Relaxed structures from a DFT study of Co on Al's site at the top of the slip by 1/6[11-2] on (111) in Al (Fm-3m)

They can include metastable forms and reference structures, such as a clean host or a free molecule. Learned potentials proposed many of the starting structures, and made any amorphous part.

A guest at one site (Al119Co, net moment 0.1 μB), relaxed in r2SCAN with the slip held:
120
Lattice="8.4746 -4.8928 0 0 9.7857 0 -0.5367 1.3211 23.1766" pbc="T T T"
Al 5.624 -1.613 1.123
Al 7.033 0.83 1.123
Al -0.026 3.277 1.108
Al 5.676 3.277 1.109
Al 1.415 5.676 1.123
Al 4.235 5.675 1.123
Al 7.091 5.723 1.124
Al 2.825 8.124 1.108
Al 0.026 8.173 1.125
Al 1.459 0.844 1.188
Al 4.19 0.843 1.187
Al 2.825 3.207 1.186
Al 7.062 -0.816 3.406
Al 4.192 -0.736 3.406
Al 0.092 1.631 3.407
Co 2.825 1.63 3.411
Al 5.558 1.631 3.406
Al 1.458 3.998 3.406
Al 4.192 3.997 3.406
Al 7.062 4.078 3.406
Al 0 6.524 3.406
Al 2.825 6.524 3.406
Al 5.65 6.523 3.406
Al 1.459 9.05 3.407
Al 2.825 0.054 5.628
Al 1.459 2.419 5.627
Al 4.191 2.418 5.628
Al 7.091 -2.461 5.69
Al 5.676 -0.016 5.706
Al 7.034 2.431 5.689
Al 0.027 4.874 5.69
Al 2.824 4.924 5.706
Al 5.623 4.876 5.689
Al 1.415 7.373 5.69
Al 4.234 7.373 5.69
Al -0.026 9.77 5.706
Al 5.653 -1.633 8.007
Al 1.416 0.817 7.97
Al 4.234 0.816 7.971
Al 7.065 0.814 8.007
Al 0.01 3.258 7.999
Al 2.825 3.258 7.972
Al 5.64 3.256 8
Al 1.412 5.713 8.007
Al 4.237 5.712 8.007
Al 7.058 5.706 8.007
Al -0.004 8.153 8.007
Al 2.826 8.166 8
Al 4.238 -0.815 10.323
Al 7.063 -0.816 10.324
Al 0.003 1.631 10.321
Al 2.825 1.631 10.309
Al 5.647 1.629 10.324
Al 1.414 4.078 10.322
Al 4.234 4.077 10.323
Al 7.061 4.077 10.325
Al -0.001 6.525 10.333
Al 2.824 6.524 10.324
Al 5.65 6.522 10.334
Al 1.414 8.972 10.323
Al 5.112 -1.939 12.718
Al 7.937 -1.941 12.716
Al 0.874 0.505 12.719
Al 3.699 0.508 12.717
Al 6.527 0.507 12.717
Al 2.289 2.949 12.717
Al 5.113 2.952 12.717
Al 7.938 2.953 12.721
Al 0.877 5.396 12.718
Al 3.703 5.399 12.717
Al 6.526 5.398 12.72
Al 2.287 7.844 12.716
Al 7.938 -3.571 15.042
Al 3.7 -1.125 15.04
Al 6.526 -1.126 15.042
Al 2.289 1.322 15.042
Al 5.113 1.322 15.04
Al 7.937 1.32 15.043
Al 0.877 3.767 15.039
Al 3.701 3.768 15.039
Al 6.525 3.767 15.044
Al 2.288 6.214 15.043
Al 5.112 6.214 15.043
Al 0.875 8.66 15.042
Al 6.526 -2.756 17.357
Al 2.288 -0.311 17.356
Al 5.113 -0.309 17.357
Al 7.937 -0.31 17.356
Al 0.876 2.137 17.358
Al 3.699 2.137 17.357
Al 6.526 2.136 17.358
Al 2.288 4.581 17.357
Al 5.115 4.584 17.356
Al 7.938 4.585 17.358
Al 0.877 7.029 17.358
Al 3.7 7.029 17.359
Al 5.113 -1.941 19.666
Al 7.94 -1.94 19.676
Al 0.879 0.507 19.676
Al 3.697 0.507 19.676
Al 6.524 0.506 19.674
Al 2.288 2.951 19.689
Al 5.11 2.954 19.678
Al 7.938 2.953 19.666
Al 0.875 5.395 19.676
Al 3.701 5.395 19.676
Al 6.527 5.399 19.673
Al 2.288 7.844 19.674
Al 7.946 -3.566 21.989
Al 3.702 -1.13 21.983
Al 6.522 -1.124 21.984
Al 2.288 1.327 22.017
Al 5.104 1.326 21.99
Al 7.935 1.324 21.983
Al 0.88 3.765 22.017
Al 3.696 3.765 22.017
Al 6.529 3.769 21.984
Al 2.288 6.204 21.989
Al 5.116 6.216 21.983
Al 0.875 8.656 21.983

A guest at one site (Al119Co), relaxed in r2SCAN with the slip held:
120
Lattice="8.4746 -4.8928 0 0 9.7857 0 -0.5367 1.3211 23.1766" pbc="T T T"
Al 5.65 -1.631 1.108
Al 1.414 0.816 1.109
Al 4.236 0.816 1.108
Al 7.063 0.815 1.109
Al -0.001 3.262 1.107
Al 2.826 3.26 1.109
Al 5.652 3.262 1.108
Al 1.412 5.709 1.109
Al 4.236 5.708 1.109
Al 7.061 5.707 1.11
Al 0 8.155 1.11
Al 2.824 8.154 1.107
Al 4.234 -0.815 3.425
Al 7.061 -0.816 3.422
Al 0.002 1.631 3.422
Al 2.826 1.631 3.44
Al 5.65 1.633 3.426
Al 1.411 4.076 3.424
Al 4.239 4.077 3.425
Al 7.064 4.078 3.425
Al -0.002 6.525 3.415
Al 2.824 6.523 3.422
Al 5.649 6.522 3.415
Al 1.414 8.972 3.423
Al 7.058 -2.452 5.73
Al 5.644 0.004 5.738
Al 7.068 2.452 5.746
Al -0.01 4.898 5.734
Al 2.825 4.885 5.737
Al 5.658 4.895 5.746
Al 1.406 7.338 5.73
Al 4.237 7.328 5.734
Al 0.007 9.79 5.745
Al 2.824 0.003 5.762
Al 1.414 2.445 5.761
Al 4.242 2.449 5.763
Al 5.63 -1.629 8.039
Al -0.042 3.278 8.02
Al 1.404 5.69 8.038
Al 2.818 8.11 8.02
Al 1.457 0.841 8.103
Al 4.198 0.842 8.083
Al 7.023 0.838 8.065
Al 2.828 3.215 8.082
Al 5.687 3.283 8.055
Al 4.237 5.663 8.066
Al 7.102 5.721 8.077
Al 0.031 8.183 8.078
Co 2.857 1.65 10.12
Al 4.207 -0.795 10.272
Al 7.053 -0.824 10.339
Al 1.415 4.042 10.271
Al 2.813 6.52 10.34
Al 5.503 1.624 10.368
Al 0.16 1.657 10.378
Al 4.158 3.953 10.368
Al 7.062 4.078 10.388
Al -0.027 6.549 10.359
Al 5.658 6.488 10.36
Al 1.514 9.094 10.377
Al 3.65 0.559 12.508
Al 2.309 2.881 12.507
Al 5.099 -1.907 12.677
Al 7.933 -1.943 12.713
Al 6.526 0.521 12.7
Al 7.951 2.947 12.749
Al 0.899 5.371 12.675
Al 3.715 5.391 12.699
Al 6.528 5.412 12.749
Al 2.284 7.842 12.713
Al 0.837 0.482 12.766
Al 5.152 2.974 12.76
Al 3.7 -1.108 14.995
Al 6.52 -1.118 15.017
Al 2.3 1.328 14.958
Al 5.098 1.313 15.01
Al 7.942 1.314 15.026
Al 0.891 3.759 14.994
Al 3.687 3.758 15.01
Al 2.292 6.206 15.017
Al 5.109 6.221 15.026
Al 7.934 -3.565 15.05
Al 6.529 3.769 15.056
Al 0.88 8.654 15.051
Al 6.521 -2.753 17.342
Al 2.293 -0.303 17.331
Al 5.113 -0.31 17.337
Al 7.944 -0.316 17.328
Al 0.884 2.137 17.331
Al 3.697 2.134 17.331
Al 6.523 2.128 17.335
Al 2.289 4.583 17.337
Al 5.104 4.585 17.335
Al 0.877 7.024 17.342
Al 3.698 7.037 17.328
Al 7.94 4.584 17.353
Al 5.111 -1.941 19.654
Al 7.939 -1.942 19.651
Al 0.877 0.507 19.655
Al 3.701 0.507 19.658
Al 6.527 0.504 19.653
Al 7.937 2.95 19.656
Al 2.29 2.952 19.656
Al 5.112 2.951 19.65
Al 0.875 5.397 19.655
Al 3.7 5.401 19.654
Al 6.523 5.399 19.657
Al 2.288 7.847 19.65
Al 7.938 -3.571 21.969
Al 3.7 -1.126 21.967
Al 6.525 -1.126 21.969
Al 2.289 1.323 21.968
Al 5.114 1.322 21.967
Al 7.937 1.32 21.969
Al 0.876 3.767 21.967
Al 3.701 3.768 21.965
Al 6.526 3.767 21.969
Al 2.288 6.213 21.969
Al 5.112 6.214 21.97
Al 0.876 8.66 21.967

A guest at one site (Al119Co), relaxed in r2SCAN with the slip held:
120
Lattice="8.4746 -4.8928 0 0 9.7857 0 -0.5367 1.3211 23.1766" pbc="T T T"
Al 5.648 -1.631 1.114
Al 1.413 0.815 1.131
Al 4.236 0.817 1.118
Al 7.062 0.815 1.107
Al -0.001 3.259 1.116
Al 2.825 3.26 1.116
Al 5.651 3.263 1.114
Al 1.412 5.708 1.114
Al 4.237 5.709 1.107
Al 7.065 5.71 1.116
Al 0.003 8.155 1.116
Al 2.822 8.156 1.116
Al 4.229 -0.811 3.43
Al 7.058 -0.813 3.425
Al 5.654 1.633 3.424
Al 1.412 4.068 3.429
Al 4.241 4.08 3.424
Al 7.071 4.083 3.43
Al -0.001 6.52 3.424
Al 2.825 6.519 3.425
Al 5.646 6.525 3.424
Al 0.004 1.629 3.458
Al 2.822 1.63 3.456
Al 1.412 8.975 3.458
Al 7.034 -2.433 5.727
Al 5.62 0.014 5.743
Al 4.267 2.463 5.725
Al 7.087 2.465 5.744
Al 0.001 4.861 5.742
Al 2.821 4.859 5.743
Al 5.678 4.906 5.744
Al 1.41 7.308 5.727
Al 4.21 7.355 5.743
Al 2.78 0.028 5.797
Al 1.415 2.394 5.796
Al 0.05 9.815 5.809
Al 5.645 -1.633 8.025
Co 1.44 0.831 7.973
Al 4.145 0.816 8.02
Al 7.059 0.819 8.028
Al 0.044 3.178 8.018
Al 2.779 3.18 8.02
Al 5.65 3.262 8.029
Al 1.408 5.706 8.025
Al 4.239 5.704 8.028
Al 7.15 5.703 8.031
Al 0.04 8.234 8.031
Al 2.774 8.235 8.018
Al 0.049 1.605 10.245
Al 1.414 9.025 10.246
Al 4.262 -0.837 10.33
Al 7.086 -0.825 10.304
Al 2.779 1.603 10.254
Al 5.616 1.617 10.317
Al 1.407 4.11 10.33
Al 4.209 4.056 10.317
Al 5.682 6.506 10.323
Al 0.001 6.561 10.323
Al 2.829 6.551 10.305
Al 7.038 4.063 10.352
Al 7.945 -1.952 12.684
Al 5.117 -1.941 12.709
Al 0.867 0.5 12.661
Al 3.697 0.515 12.685
Al 6.526 0.504 12.697
Al 2.295 2.944 12.685
Al 7.934 2.947 12.728
Al 5.121 2.956 12.71
Al 0.878 5.403 12.709
Al 3.7 5.4 12.697
Al 6.519 5.398 12.728
Al 2.283 7.857 12.685
Al 7.942 -3.572 15.024
Al 3.7 -1.123 15.023
Al 6.53 -1.126 15.02
Al 2.284 1.319 15.014
Al 5.112 1.318 15.024
Al 7.937 1.317 15.032
Al 0.878 3.766 15.023
Al 3.697 3.769 15.024
Al 6.524 3.767 15.041
Al 2.289 6.218 15.021
Al 5.109 6.215 15.032
Al 0.878 8.664 15.024
Al 6.526 -2.756 17.339
Al 2.289 -0.308 17.343
Al 5.114 -0.31 17.339
Al 7.939 -0.312 17.342
Al 0.878 2.136 17.342
Al 3.698 2.136 17.337
Al 6.525 2.134 17.344
Al 2.289 4.584 17.339
Al 5.111 4.583 17.345
Al 7.938 4.584 17.344
Al 0.876 7.03 17.338
Al 3.699 7.031 17.341
Al 5.113 -1.942 19.66
Al 7.938 -1.942 19.657
Al 0.877 0.507 19.66
Al 3.702 0.507 19.657
Al 6.525 0.505 19.661
Al 2.289 2.953 19.655
Al 5.113 2.951 19.66
Al 7.938 2.952 19.658
Al 0.876 5.398 19.66
Al 3.699 5.398 19.661
Al 6.525 5.399 19.66
Al 2.288 7.845 19.658
Al 7.939 -3.571 21.975
Al 3.7 -1.124 21.974
Al 6.524 -1.125 21.973
Al 2.287 1.321 21.974
Al 5.114 1.321 21.975
Al 7.939 1.321 21.975
Al 0.876 3.765 21.974
Al 3.702 3.768 21.973
Al 6.526 3.769 21.975
Al 2.287 6.214 21.976
Al 5.113 6.214 21.975
Al 0.875 8.659 21.973

A guest at one site (Al119Co), relaxed in r2SCAN with the slip held:
120
Lattice="8.4746 -4.8928 0 0 9.7857 0 -0.5367 1.3211 23.1766" pbc="T T T"
Al 5.646 -1.629 1.116
Al 4.228 0.821 1.122
Al 7.059 0.818 1.115
Al 5.654 3.263 1.116
Al 1.412 5.698 1.121
Al 4.24 5.71 1.116
Al 7.071 5.714 1.121
Al 0 8.15 1.116
Al 2.826 8.15 1.115
Al 1.412 0.82 1.151
Al 0.004 3.26 1.151
Al 2.82 3.26 1.152
Al 4.21 -0.797 3.432
Al 7.035 -0.799 3.414
Al 5.62 1.646 3.431
Al 4.266 4.094 3.415
Al 7.09 4.096 3.433
Al 0.002 6.49 3.431
Al 2.822 6.49 3.431
Al 5.679 6.539 3.433
Al 1.413 8.938 3.415
Al 0.047 1.659 3.493
Al 2.777 1.659 3.493
Al 1.413 4.022 3.492
Al 7.155 -2.447 5.717
Al 5.651 -0.001 5.716
Al 2.778 0.082 5.715
Co 1.406 2.442 5.694
Al 4.146 2.448 5.714
Al 7.062 2.447 5.716
Al 0.048 4.812 5.715
Al 2.78 4.813 5.714
Al 5.65 4.893 5.718
Al 1.412 7.341 5.717
Al 4.237 7.339 5.717
Al 0.046 9.867 5.716
Al 1.411 0.871 7.932
Al 0.048 3.233 7.932
Al 2.776 3.233 7.929
Al 5.68 -1.649 8.001
Al 4.265 0.8 8.013
Al 7.09 0.797 7.999
Al 5.62 3.248 8
Al 1.413 5.74 8.013
Al 4.211 5.689 8
Al 7.036 5.693 8.016
Al 0 8.19 8.001
Al 2.823 8.189 7.999
Al 4.239 -0.82 10.322
Al 7.073 -0.819 10.313
Al 0.006 1.634 10.284
Al 2.822 1.632 10.284
Al 5.65 1.634 10.323
Al 1.412 4.073 10.285
Al 4.224 4.069 10.322
Al 7.06 4.076 10.326
Al -0.003 6.528 10.322
Al 2.827 6.523 10.323
Al 5.647 6.523 10.327
Al 1.415 8.982 10.314
Al 5.112 -1.939 12.717
Al 7.938 -1.946 12.703
Al 0.871 0.508 12.704
Al 3.699 0.511 12.707
Al 6.528 0.504 12.708
Al 2.288 2.952 12.695
Al 5.115 2.952 12.718
Al 7.939 2.951 12.717
Al 0.88 5.395 12.707
Al 3.701 5.401 12.718
Al 6.523 5.397 12.719
Al 2.287 7.848 12.709
Al 7.938 -3.571 15.036
Al 3.7 -1.124 15.033
Al 6.527 -1.126 15.032
Al 2.287 1.323 15.033
Al 5.113 1.321 15.034
Al 7.939 1.319 15.034
Al 0.877 3.765 15.032
Al 3.698 3.766 15.034
Al 6.526 3.766 15.039
Al 2.288 6.215 15.035
Al 5.112 6.215 15.04
Al 0.876 8.662 15.032
Al 2.288 -0.309 17.348
Al 5.113 -0.311 17.35
Al 7.939 -0.311 17.347
Al 0.877 2.138 17.349
Al 3.701 2.137 17.348
Al 2.288 4.583 17.346
Al 7.938 4.583 17.35
Al 6.526 -2.755 17.35
Al 6.525 2.135 17.352
Al 5.112 4.582 17.351
Al 0.875 7.029 17.351
Al 3.699 7.029 17.351
Al 5.113 -1.941 19.668
Al 7.938 -1.94 19.668
Al 0.876 0.505 19.666
Al 3.7 0.507 19.667
Al 6.524 0.505 19.666
Al 2.287 2.952 19.667
Al 5.113 2.952 19.668
Al 7.939 2.952 19.668
Al 0.875 5.396 19.667
Al 3.702 5.399 19.666
Al 6.526 5.4 19.668
Al 2.287 7.845 19.669
Al 7.941 -3.571 21.984
Al 3.701 -1.125 21.974
Al 6.528 -1.124 21.984
Al 2.285 1.323 21.983
Al 5.112 1.322 21.981
Al 7.937 1.318 21.983
Al 0.876 3.767 21.998
Al 3.698 3.769 21.985
Al 6.526 3.768 21.973
Al 2.288 6.211 21.983
Al 5.114 6.215 21.981
Al 0.876 8.659 21.982

A guest at one site (Al119Co), relaxed in r2SCAN with the slip held:
120
Lattice="8.4746 -4.8928 0 0 9.7857 0 -0.5367 1.3211 23.1766" pbc="T T T"
Al 5.624 -1.613 1.123
Al 7.034 0.83 1.123
Al -0.026 3.277 1.108
Al 5.675 3.277 1.108
Al 1.415 5.676 1.123
Al 4.235 5.676 1.123
Al 7.09 5.723 1.124
Al 2.825 8.125 1.108
Al 0.026 8.173 1.125
Al 1.46 0.844 1.189
Al 4.189 0.843 1.188
Al 2.825 3.206 1.187
Al 7.062 -0.815 3.406
Al 4.191 -0.735 3.406
Al 0.092 1.631 3.407
Co 2.825 1.63 3.41
Al 5.558 1.631 3.406
Al 1.459 3.997 3.406
Al 4.192 3.997 3.406
Al 7.062 4.078 3.406
Al 0 6.524 3.405
Al 2.825 6.524 3.406
Al 5.65 6.523 3.406
Al 1.459 9.051 3.407
Al 2.825 0.055 5.628
Al 1.46 2.419 5.627
Al 4.19 2.418 5.627
Al 7.091 -2.46 5.69
Al 5.676 -0.016 5.706
Al 7.034 2.432 5.689
Al 0.026 4.874 5.69
Al 2.824 4.923 5.706
Al 5.623 4.876 5.689
Al 1.416 7.372 5.69
Al 4.234 7.372 5.69
Al -0.026 9.771 5.706
Al 5.654 -1.633 8.006
Al 1.417 0.817 7.971
Al 4.234 0.817 7.972
Al 7.065 0.813 8.006
Al 0.01 3.257 7.998
Al 2.825 3.258 7.972
Al 5.64 3.256 7.999
Al 1.412 5.713 8.007
Al 4.237 5.713 8.007
Al 7.058 5.706 8.006
Al -0.004 8.153 8.006
Al 2.826 8.166 7.999
Al 4.238 -0.815 10.323
Al 7.063 -0.816 10.325
Al 0.003 1.631 10.321
Al 2.825 1.631 10.31
Al 5.647 1.629 10.324
Al 1.414 4.078 10.323
Al 4.234 4.077 10.323
Al 7.061 4.077 10.325
Al -0.001 6.525 10.332
Al 2.824 6.524 10.325
Al 5.65 6.523 10.332
Al 1.414 8.972 10.323
Al 5.112 -1.939 12.717
Al 7.937 -1.941 12.716
Al 0.874 0.505 12.719
Al 3.699 0.508 12.717
Al 6.526 0.507 12.717
Al 2.289 2.95 12.717
Al 5.113 2.952 12.717
Al 7.938 2.952 12.72
Al 0.877 5.397 12.718
Al 3.703 5.399 12.717
Al 6.526 5.398 12.72
Al 2.287 7.844 12.716
Al 7.938 -3.571 15.042
Al 3.7 -1.125 15.04
Al 6.526 -1.126 15.042
Al 2.289 1.322 15.042
Al 5.114 1.322 15.041
Al 7.937 1.32 15.043
Al 0.876 3.767 15.039
Al 3.701 3.768 15.039
Al 6.525 3.767 15.044
Al 2.288 6.214 15.043
Al 5.112 6.214 15.043
Al 0.875 8.66 15.042
Al 6.526 -2.756 17.357
Al 2.288 -0.311 17.357
Al 5.113 -0.309 17.357
Al 7.937 -0.31 17.356
Al 0.876 2.137 17.358
Al 3.699 2.137 17.358
Al 6.526 2.137 17.358
Al 2.288 4.581 17.358
Al 5.115 4.584 17.356
Al 7.938 4.585 17.358
Al 0.876 7.029 17.358
Al 3.7 7.029 17.359
Al 5.113 -1.941 19.667
Al 7.94 -1.94 19.676
Al 0.879 0.506 19.676
Al 3.697 0.507 19.676
Al 6.524 0.507 19.674
Al 2.288 2.951 19.689
Al 5.111 2.954 19.678
Al 7.938 2.953 19.667
Al 0.875 5.395 19.676
Al 3.701 5.396 19.676
Al 6.527 5.399 19.673
Al 2.288 7.844 19.674
Al 7.947 -3.566 21.99
Al 3.701 -1.13 21.983
Al 6.522 -1.124 21.984
Al 2.288 1.327 22.017
Al 5.104 1.327 21.99
Al 7.935 1.324 21.983
Al 0.88 3.765 22.017
Al 3.696 3.765 22.017
Al 6.529 3.769 21.984
Al 2.288 6.203 21.989
Al 5.116 6.215 21.984
Al 0.875 8.656 21.983

A guest at one site (Al119Co), relaxed in r2SCAN with the slip held:
120
Lattice="8.4746 -4.8928 0 0 9.7857 0 -0.5367 1.3211 23.1766" pbc="T T T"
Al 7.153 -4.077 1.099
Al 2.779 -1.551 1.099
Al 5.65 -1.631 1.099
Co 1.411 0.814 1.105
Al 4.146 0.816 1.098
Al 7.062 0.816 1.098
Al 0.046 3.182 1.099
Al 2.779 3.182 1.099
Al 5.65 3.262 1.099
Al 1.413 5.708 1.099
Al 4.238 5.708 1.098
Al 0.046 8.235 1.099
Al 0.048 1.603 3.317
Al 2.777 1.602 3.317
Al 1.413 9.025 3.318
Al 4.263 -0.831 3.397
Al 7.088 -0.834 3.381
Al 5.621 1.617 3.38
Al 1.412 4.107 3.396
Al 4.211 4.06 3.38
Al 7.036 4.062 3.396
Al 5.679 6.51 3.381
Al 0.003 6.557 3.381
Al 2.822 6.556 3.381
Al 7.071 -2.451 5.691
Al 2.821 0.001 5.665
Al 5.654 -0.002 5.698
Al 1.412 2.441 5.665
Al 4.228 2.441 5.692
Al 7.059 2.445 5.698
Al -0.001 4.898 5.698
Al 2.825 4.897 5.699
Al 5.646 4.891 5.698
Al 4.241 7.336 5.699
Al 1.413 7.35 5.692
Al 0.004 9.788 5.665
Al 5.652 -1.632 8.008
Al 1.412 0.816 7.993
Al 4.235 0.814 8.006
Al 7.062 0.816 8.015
Al 0.002 3.261 8.006
Al 2.822 3.261 8.005
Al 5.648 3.261 8.008
Al 1.412 5.71 8.008
Al 4.237 5.708 8.015
Al 7.065 5.707 8.005
Al 0 8.157 8.007
Al 2.825 8.157 8.006
Al 4.237 -0.815 10.331
Al 7.062 -0.816 10.332
Al 0.002 1.631 10.331
Al 2.825 1.631 10.329
Al 5.65 1.63 10.332
Al 1.413 4.078 10.331
Al 4.237 4.076 10.331
Al 7.062 4.077 10.333
Al 0 6.524 10.331
Al 2.824 6.524 10.331
Al 5.65 6.524 10.331
Al 1.413 8.972 10.331
Al 5.113 -1.942 12.726
Al 7.939 -1.942 12.723
Al 0.876 0.507 12.725
Al 3.702 0.506 12.723
Al 6.525 0.505 12.726
Al 2.288 2.952 12.722
Al 5.114 2.952 12.726
Al 7.937 2.952 12.725
Al 0.875 5.398 12.726
Al 3.7 5.399 12.725
Al 6.525 5.399 12.726
Al 2.288 7.845 12.723
Al 3.7 -1.124 15.05
Al 6.524 -1.126 15.049
Al 2.287 1.321 15.05
Al 0.876 3.765 15.05
Al 3.702 3.768 15.049
Al 0.875 8.659 15.049
Al 7.938 -3.572 15.051
Al 5.114 1.321 15.051
Al 7.939 1.321 15.051
Al 6.527 3.769 15.05
Al 2.288 6.214 15.051
Al 5.113 6.214 15.05
Al 6.528 -2.755 17.367
Al 2.285 -0.309 17.367
Al 5.111 -0.309 17.364
Al 7.937 -0.313 17.366
Al 0.876 2.136 17.38
Al 3.698 2.138 17.368
Al 6.526 2.137 17.357
Al 2.289 4.58 17.366
Al 5.114 4.584 17.364
Al 7.941 4.584 17.367
Al 0.876 7.028 17.365
Al 3.701 7.029 17.357
Al 5.11 -1.939 19.676
Al 7.943 -1.943 19.711
Al 0.876 0.512 19.711
Al 3.691 0.511 19.684
Al 6.522 0.508 19.676
Al 2.283 2.95 19.711
Al 7.938 2.948 19.676
Al 5.117 2.954 19.676
Al 0.876 5.387 19.683
Al 3.704 5.4 19.676
Al 6.535 5.404 19.682
Al 2.289 7.84 19.676
Al 3.675 -1.108 21.991
Al 6.5 -1.11 21.975
Al 5.085 1.335 21.991
Al 7.94 1.289 21.991
Al 3.726 3.782 21.976
Al 6.551 3.785 21.992
Al 2.285 6.181 21.991
Al 5.141 6.228 21.992
Al 0.876 8.631 21.976
Al 2.24 1.349 22.056
Al -0.488 1.35 22.057
Al 0.876 3.712 22.055
